Relaxed crystal structures

Rb2Sc2Te3S (R3m), relaxed in r2SCAN+rVV10:
{"group": "R3m", "cell": {"a": 4.17, "c": 49.307}, "sites": [["Rb", "3a", 0, 0, 0], ["Te", "3a", 0, 0, 0.1206], ["Sc", "3a", 0, 0, 0.2614], ["Te", "3a", 0, 0, 0.3867], ["Rb", "3a", 0, 0, 0.507], ["S", "3a", 0, 0, 0.6199], ["Sc", "3a", 0, 0, 0.7536], ["Te", "3a", 0, 0, 0.8938]]}

K3Sc3Te2Se4 (P-3m1), relaxed in r2SCAN+rVV10:
{"group": "P-3m1", "cell": {"a": 4.072, "c": 23.12}, "sites": [["Sc", "1a", 0, 0, 0], ["Te", "2d", "1/3", "2/3", 0.0734], ["K", "2d", "2/3", "1/3", 0.1805], ["Se", "2c", 0, 0, 0.2776], ["Sc", "2d", "1/3", "2/3", 0.3402], ["Se", "2d", "2/3", "1/3", 0.4028], ["K", "1b", 0, 0, 0.5]]}

Au3VTe4 (P-43m), relaxed in r2SCAN+rVV10:
{"group": "P-43m", "cell": {"a": 6.176}, "sites": [["V", "1a", 0, 0, 0], ["Au", "3d", 0.5, 0, 0], ["Te", "4e", 0.2484, 0.2484, 0.2484]]}

CsAgHfTe3 (Cmcm), relaxed in r2SCAN+rVV10:
{"group": "Cmcm", "cell": {"a": 4.213, "b": 16.735, "c": 11.179}, "sites": [["Cs", "4c", 0, 0.7523, 0.25], ["Hf", "4a", 0, 0, 0], ["Ag", "4c", 0, 0.4561, 0.25], ["Te", "4c", 0, 0.0627, 0.25], ["Te", "8f", 0, 0.3804, 0.0344]]}

CsAgHfTe3 (P21/m), relaxed in r2SCAN+rVV10:
{"group": "P2_1/m", "cell": {"a": 9.496, "b": 4.232, "c": 10.965, "beta": 113.5}, "sites": [["Cs", "2e", 0.2496, 0.25, 0.2773], ["Ag", "2e", 0.0724, 0.25, 0.6003], ["Hf", "2e", 0.6935, 0.25, 0.1632], ["Te", "2e", 0.1119, 0.25, 0.8663], ["Te", "2e", 0.5338, 0.25, 0.8705], ["Te", "2e", 0.747, 0.25, 0.4348]]}

CsAgHfTe2Se (P21/m), relaxed in r2SCAN+rVV10:
{"group": "P2_1/m", "cell": {"a": 9.233, "b": 4.125, "c": 10.728, "beta": 113.56}, "sites": [["Cs", "2e", 0.2644, 0.25, 0.2729], ["Ag", "2e", 0.0703, 0.25, 0.603], ["Hf", "2e", 0.6778, 0.25, 0.1494], ["Te", "2e", 0.1104, 0.25, 0.8732], ["Se", "2e", 0.5244, 0.25, 0.8747], ["Te", "2e", 0.7369, 0.25, 0.4302]]}

CsAgHfTe2S (P21/m), relaxed in r2SCAN+rVV10:
{"group": "P2_1/m", "cell": {"a": 9.145, "b": 4.06, "c": 10.625, "beta": 113.82}, "sites": [["Cs", "2e", 0.2705, 0.25, 0.2702], ["Ag", "2e", 0.0691, 0.25, 0.6045], ["Hf", "2e", 0.6687, 0.25, 0.1418], ["Te", "2e", 0.1112, 0.25, 0.8769], ["S", "2e", 0.5167, 0.25, 0.8789], ["Te", "2e", 0.7321, 0.25, 0.4279]]}

RbAgHfTe2S (P21/m), relaxed in r2SCAN:
{"group": "P2_1/m", "cell": {"a": 8.932, "b": 4.083, "c": 10.472, "beta": 112.44}, "sites": [["Rb", "2e", 0.2674, 0.25, 0.2685], ["Ag", "2e", 0.0719, 0.25, 0.6028], ["Hf", "2e", 0.6683, 0.25, 0.1437], ["Te", "2e", 0.1061, 0.25, 0.8763], ["S", "2e", 0.5214, 0.25, 0.8785], ["Te", "2e", 0.726, 0.25, 0.4321]]}

RbAgZrTe2S (P21/m), relaxed in r2SCAN:
{"group": "P2_1/m", "cell": {"a": 8.958, "b": 4.106, "c": 10.49, "beta": 112.55}, "sites": [["Rb", "2e", 0.2691, 0.25, 0.2664], ["Ag", "2e", 0.0747, 0.25, 0.6034], ["Zr", "2e", 0.6699, 0.25, 0.1446], ["Te", "2e", 0.1024, 0.25, 0.8747], ["S", "2e", 0.5208, 0.25, 0.8769], ["Te", "2e", 0.7282, 0.25, 0.435]]}

RbAgZrTeS2 (P21/m), relaxed in r2SCAN:
{"group": "P2_1/m", "cell": {"a": 8.637, "b": 3.935, "c": 10.198, "beta": 111.14}, "sites": [["Rb", "2e", 0.2176, 0.25, 0.2311], ["Ag", "2e", 0.0725, 0.25, 0.6048], ["Zr", "2e", 0.6755, 0.25, 0.1481], ["S", "2e", 0.1314, 0.25, 0.8656], ["S", "2e", 0.5377, 0.25, 0.8764], ["Te", "2e", 0.718, 0.25, 0.4426]]}

CsAgZrTe2S (P21/m), relaxed in r2SCAN+rVV10:
{"group": "P2_1/m", "cell": {"a": 9.17, "b": 4.085, "c": 10.639, "beta": 113.91}, "sites": [["Cs", "2e", 0.2721, 0.25, 0.2688], ["Ag", "2e", 0.0717, 0.25, 0.6053], ["Zr", "2e", 0.6705, 0.25, 0.1424], ["Te", "2e", 0.1073, 0.25, 0.8757], ["S", "2e", 0.5158, 0.25, 0.8772], ["Te", "2e", 0.7344, 0.25, 0.4306]]}

CsAgZrTe2S (Pnma), relaxed in r2SCAN+rVV10:
{"group": "Pnma", "cell": {"a": 16.497, "b": 4.087, "c": 10.896}, "sites": [["Cs", "4c", 0.7509, 0.25, 0.0578], ["Ag", "4c", 0.9868, 0.25, 0.5914], ["Zr", "4c", 0.0096, 0.25, 0.1539], ["Te", "4c", 0.8709, 0.25, 0.7734], ["S", "4c", 0.0704, 0.25, 0.9319], ["Te", "4c", 0.8992, 0.25, 0.3577]]}

CsAgZrTe2S (Cmcm), relaxed in r2SCAN+rVV10:
{"group": "Cmcm", "cell": {"a": 4.171, "b": 16.574, "c": 10.47}, "sites": [["Cs", "4c", 0, 0.7413, 0.25], ["Zr", "4a", 0, 0, 0], ["Ag", "4c", 0, 0.4657, 0.25], ["S", "4c", 0, 0.0499, 0.25], ["Te", "8f", 0, 0.3769, 0.0338]]}
